Relaxed crystal structures

Rb3TbF6 (I4/mmm), relaxed in r2SCAN:
{"group": "I4/mmm", "cell": {"a": 7.035, "c": 9.612}, "sites": [["Rb", "2a", 0, 0, 0], ["Rb", "4d", 0, 0.5, 0.25], ["Tb", "2b", 0, 0, 0.5], ["F", "4e", 0, 0, 0.2698], ["F", "8j", 0.192, 0.5, 0]]}

TbIn3F6 (R3), relaxed in r2SCAN:
{"group": "R3", "cell": {"a": 6.843, "c": 15.099}, "sites": [["Tb", "3a", 0, 0, 0], ["In", "3a", 0, 0, 0.5281], ["In", "3a", 0, 0, 0.2831], ["In", "3a", 0, 0, 0.7746], ["F", "9b", 0.1977, 0.3466, 0.0482], ["F", "9b", 0.828, 0.7495, 0.8921]]}

TbInF4 (P3m1), relaxed in r2SCAN:
{"group": "P3m1", "cell": {"a": 3.959, "c": 7.468}, "sites": [["Tb", "1a", 0, 0, 0], ["In", "1b", "1/3", "2/3", 0.4956], ["F", "1a", 0, 0, 0.2936], ["F", "1a", 0, 0, 0.709], ["F", "1b", "1/3", "2/3", 0.0656], ["F", "1c", "2/3", "1/3", 0.9407]]}

TbInF4 (Cm), relaxed in r2SCAN:
{"group": "Cm", "cell": {"a": 6.868, "b": 3.955, "c": 7.475, "beta": 90.33}, "sites": [["Tb", "2a", 0, 0, 0], ["In", "2a", 0.3499, 0, 0.4956], ["F", "2a", 0.0004, 0, 0.2933], ["F", "2a", -0.003, 0, 0.7092], ["F", "2a", 0.3336, 0, 0.0654], ["F", "2a", 0.666, 0, 0.9407]]}

TbInF4 (Cm), relaxed in r2SCAN:
{"group": "Cm", "cell": {"a": 6.869, "b": 3.968, "c": 7.644, "beta": 89.45}, "sites": [["Tb", "2a", 0, 0, 0], ["In", "2a", 0.2545, 0, 0.4967], ["F", "2a", 0.0051, 0, 0.2865], ["F", "2a", 0.0081, 0, 0.7149], ["F", "2a", 0.3337, 0, 0.0614], ["F", "2a", 0.6685, 0, 0.9418]]}

PbTbF5 (P3m1), relaxed in r2SCAN:
{"group": "P3m1", "cell": {"a": 4.048, "c": 7.463}, "sites": [["Pb", "1a", 0, 0, 0], ["Tb", "1b", "1/3", "2/3", 0.4909], ["F", "1a", 0, 0, 0.4298], ["F", "1b", "1/3", "2/3", 0.2008], ["F", "1b", "1/3", "2/3", 0.7813], ["F", "1c", "2/3", "1/3", 0.0073], ["F", "1c", "2/3", "1/3", 0.5417]]}

TbTeF (P213), relaxed in r2SCAN:
{"group": "P2_13", "cell": {"a": 6.467}, "sites": [["Tb", "4a", 0.0763, 0.0763, 0.0763], ["Te", "4a", 0.3496, 0.3496, 0.3496], ["F", "4a", 0.65, 0.65, 0.65]]}

TbTeF (R3m), relaxed in r2SCAN:
{"group": "R3m", "cell": {"a": 4.109, "c": 15.016}, "sites": [["Tb", "3a", 0, 0, 0], ["Te", "3a", 0, 0, 0.2064], ["F", "3a", 0, 0, 0.6975]]}

TbPoF (P213), relaxed in r2SCAN:
{"group": "P2_13", "cell": {"a": 6.552}, "sites": [["Tb", "4a", 0.0816, 0.0816, 0.0816], ["Po", "4a", 0.3565, 0.3565, 0.3565], ["F", "4a", 0.6484, 0.6484, 0.6484]]}

TbGaF4 (Cm), relaxed in r2SCAN:
{"group": "Cm", "cell": {"a": 6.896, "b": 3.965, "c": 7.391, "beta": 89.78}, "sites": [["Tb", "2a", 0, 0, 0], ["Ga", "2a", 0.2141, 0, 0.5], ["F", "2a", 0.0108, 0, 0.2967], ["F", "2a", 0.0094, 0, 0.7041], ["F", "2a", 0.3347, 0, 0.0604], ["F", "2a", 0.6687, 0, 0.9404]]}

TbInF4 (Pmc21), relaxed in r2SCAN:
{"group": "Pmc2_1", "cell": {"a": 3.613, "b": 8.698, "c": 6.168}, "sites": [["Tb", "2a", 0, 0.896, 0.253], ["In", "2b", 0.5, 0.6433, 0.7323], ["F", "2a", 0, 0.8681, 0.8904], ["F", "2b", 0.5, 0.7618, 0.1861], ["F", "2a", 0, 0.711, 0.4948], ["F", "2b", 0.5, 0.9479, 0.5522]]}

TlTbF4 (P3m1), relaxed in r2SCAN:
{"group": "P3m1", "cell": {"a": 3.974, "c": 7.492}, "sites": [["Tl", "1a", 0, 0, 0], ["Tb", "1b", "1/3", "2/3", 0.4971], ["F", "1a", 0, 0, 0.4338], ["F", "1b", "1/3", "2/3", 0.2056], ["F", "1b", "1/3", "2/3", 0.7872], ["F", "1c", "2/3", "1/3", 0.5561]]}
